Relaxed structures from a DFT study of these cases:
- an O dangling bond (backed by two Hf) with added H near the interface of amorphous HfO2 on monolayer WSe2
- an O dangling bond (backed by two Hf) near the interface of amorphous HfO2 on monolayer WSe2

They can include metastable forms and reference structures, such as a clean host or a free molecule. Learned potentials proposed many of the starting structures, and made any amorphous part.

A periodic cell (H9Hf50O104Se32W16, charge -1), relaxed in HSE06+D3(BJ):
211
Lattice="13.1978 0 0 0 11.4296 0 0 0 20.1295" pbc="T T T"
Se 8.688 6.432 1.548
Se 2.059 0.689 1.622
Se 5.361 0.723 1.612
Se 8.702 0.701 1.557
Se 11.998 0.701 1.593
Se 3.697 3.531 1.618
Se 10.364 3.547 1.562
Se 0.431 3.554 1.596
Se 7.017 3.55 1.553
Se 2.066 6.419 1.612
Se 5.329 6.41 1.577
Se 12.009 6.404 1.594
Se 0.432 9.273 1.6
Se 3.69 9.309 1.613
Se 7.048 9.297 1.572
Se 10.356 9.283 1.577
W 5.38 2.629 3.248
W 8.692 2.612 3.199
W 11.979 2.603 3.248
W 3.7 5.451 3.245
W 7.031 5.467 3.185
W 10.338 5.459 3.205
W 5.372 8.346 3.198
W 8.693 8.334 3.209
W 11.982 8.311 3.242
W 7.05 11.197 3.222
W 10.339 11.183 3.233
W 2.058 2.59 3.269
W 0.423 5.456 3.258
W 2.075 8.325 3.26
W 0.423 11.168 3.273
W 3.72 11.187 3.272
Se 7.063 3.584 4.849
Se 5.38 6.431 4.821
Se 8.677 6.413 4.835
Se 2.068 0.689 4.934
Se 5.411 0.725 4.902
Se 8.692 0.722 4.872
Se 11.967 0.703 4.91
Se 0.412 3.559 4.914
Se 3.707 3.555 4.899
Se 10.315 3.572 4.871
Se 2.061 6.418 4.9
Se 11.959 6.407 4.9
Se 0.421 9.257 4.921
Se 3.746 9.269 4.894
Se 7.034 9.279 4.858
Se 10.327 9.273 4.887
H 5.836 6.556 7.047
O 5.4 3.351 7.274
H 2.681 5.337 7.327
H 8.508 6.894 7.38
O 3.461 5.824 7.613
H 0.185 0.144 7.667
O 0.903 2.011 7.759
O 10.986 2.606 7.806
O 13.108 10.666 7.841
O 6.06 6.232 7.927
O 3.24 9.202 7.873
O 8.389 7.604 8.019
Hf 5.879 1.633 8.094
O 0.054 5.074 8.102
O 3.972 0.865 8.262
O 7.9 1.224 8.339
Hf 12.723 3.255 8.547
O 1.031 7.646 8.506
Hf 4.937 4.614 8.748
Hf 3.008 7.497 8.846
O 11.866 8.399 8.902
O 10.6 6.173 8.997
O 5.972 11.083 8.988
Hf 2.33 1.778 9.067
Hf 9.782 1.877 9.132
O 3.188 3.637 9.254
Hf 0.43 9.492 9.31
Hf 4.033 10.346 9.269
Hf 9.973 8.045 9.39
O 5.11 8.444 9.416
Hf 12.71 6.448 9.474
Hf 6.818 7.4 9.515
O 9.833 11.203 9.649
O 5.816 2.82 9.701
O 8.889 3.61 9.693
O 2.004 11.233 9.698
O 8.101 9.098 9.858
Hf 7.766 11.112 9.867
O 0.854 2.861 10.231
O 11.958 4.266 10.209
O 6.373 5.39 10.219
O 3.915 6.008 10.176
O 11.448 1.634 10.329
O 2.409 8.889 10.32
O 1.401 6.174 10.63
Hf 10.031 5.045 10.704
O 8.816 6.948 10.791
O 12.941 10.81 10.942
O 8.305 1.36 11.024
Hf 2.243 4.411 10.979
O 3.014 1.667 11.129
Hf 7.26 3.272 11.063
O 13.153 8.213 11.066
O 10.437 9.05 11.222
O 11.463 6.343 11.37
O 4.333 10.662 11.363
Hf 11.038 11.239 11.376
O 6.403 7.749 11.634
O 7.112 10.425 11.71
Hf 12.478 2.907 11.811
H 10.568 3.454 11.843
Hf 1.611 11.406 11.774
Hf 5.124 6.036 11.866
Hf 1.744 7.831 11.96
O 8.572 4.508 12.061
Hf 8.459 8.687 12.101
O 6.283 1.864 12.288
Hf 4.41 1.164 12.426
O 0.838 4.296 12.425
O 3.644 4.679 12.368
O 3.79 7.795 12.44
O 6.139 4.374 12.617
Hf 5.284 9.306 12.594
Hf 11.744 7.784 12.653
O 11.302 1.281 12.802
O 0.718 1.46 12.767
O 1.414 9.678 12.933
O 9.394 10.725 12.918
Hf 7.66 0.513 13.118
O 2.913 0.225 13.374
O 0.516 7.211 13.483
O 11.959 3.75 13.639
O 9.793 8.123 13.556
O 11.937 9.663 13.575
O 5.607 11.256 13.606
O 8.552 2.304 13.698
O 7.141 8.921 13.735
O 3.781 2.492 13.944
Hf 7.829 4.278 13.922
O 5.196 6.334 14.04
O 8.013 6.273 14.114
Hf 10.54 2.451 14.24
Hf 0.16 5.154 14.241
O 11.53 6.307 14.171
Hf 4.343 4.376 14.392
Hf 1.95 1.684 14.486
O 2.675 5.593 14.611
O 4.751 9.002 14.628
Hf 0.486 9.666 14.774
Hf 10.302 10.066 14.818
O 0.879 3.313 15.003
O 6.272 3.936 15.125
O 9.593 4.283 15.109
Hf 6.627 7.528 15.1
O 7.684 11.363 15.108
Hf 9.811 6.521 15.166
Hf 3.434 7.306 15.249
O 10.18 0.714 15.319
O 1.341 11.351 15.411
Hf 5.636 10.73 15.556
O 1.851 8.541 15.72
O 12.072 10.419 15.886
O 10.252 8.361 15.975
O 11.52 2.607 16.127
O 13.105 5.271 16.29
O 5.145 7.076 16.386
O 2.416 2.057 16.503
O 4.259 4.004 16.535
O 7.97 6.888 16.451
O 6.082 1.134 16.645
O 6.638 9.331 16.595
O 4.043 11.051 16.831
Hf 8.356 0.759 16.914
O 8.152 2.836 16.875
Hf 0.216 3.284 16.97
Hf 11.443 0.568 17.114
Hf 6.222 3.412 17.089
O 10.188 5.804 17.096
O 2.892 6.665 17.084
O 9.722 10.577 17.089
O 12.698 7.984 17.209
Hf 10.09 3.7 17.272
Hf 1.988 0.173 17.415
O 0.131 1.205 17.573
Hf 1.555 8.005 17.854
Hf 10.819 8.834 17.877
O 9.991 1.652 17.992
O 6.469 5.156 18.046
Hf 3.248 3.12 18.087
Hf 12.308 6.104 18.116
O 11.866 4.053 18.249
Hf 4.711 6.504 18.22
Hf 8.19 6.444 18.324
O 1.401 9.962 18.302
Hf 5.112 0.509 18.417
O 1.445 3.734 18.42
O 7.358 0.011 18.504
O 8.819 8.409 18.616
Hf 7.035 9.411 18.556
O 5.251 2.583 18.669
O 11.805 10.508 18.659
O 3.153 1.126 18.807
H 12.759 10.374 18.805
O 8.992 4.564 18.936
O 6.436 7.481 18.916
O 3.566 8.082 18.949
O 0.8 6.599 19.002
O 3.624 4.995 19.136
O 11.038 7.277 19.085
H 2.702 5.296 19.238
H 4.04 8.908 19.19
O 5.263 10.125 19.21
H 8.456 3.995 19.496
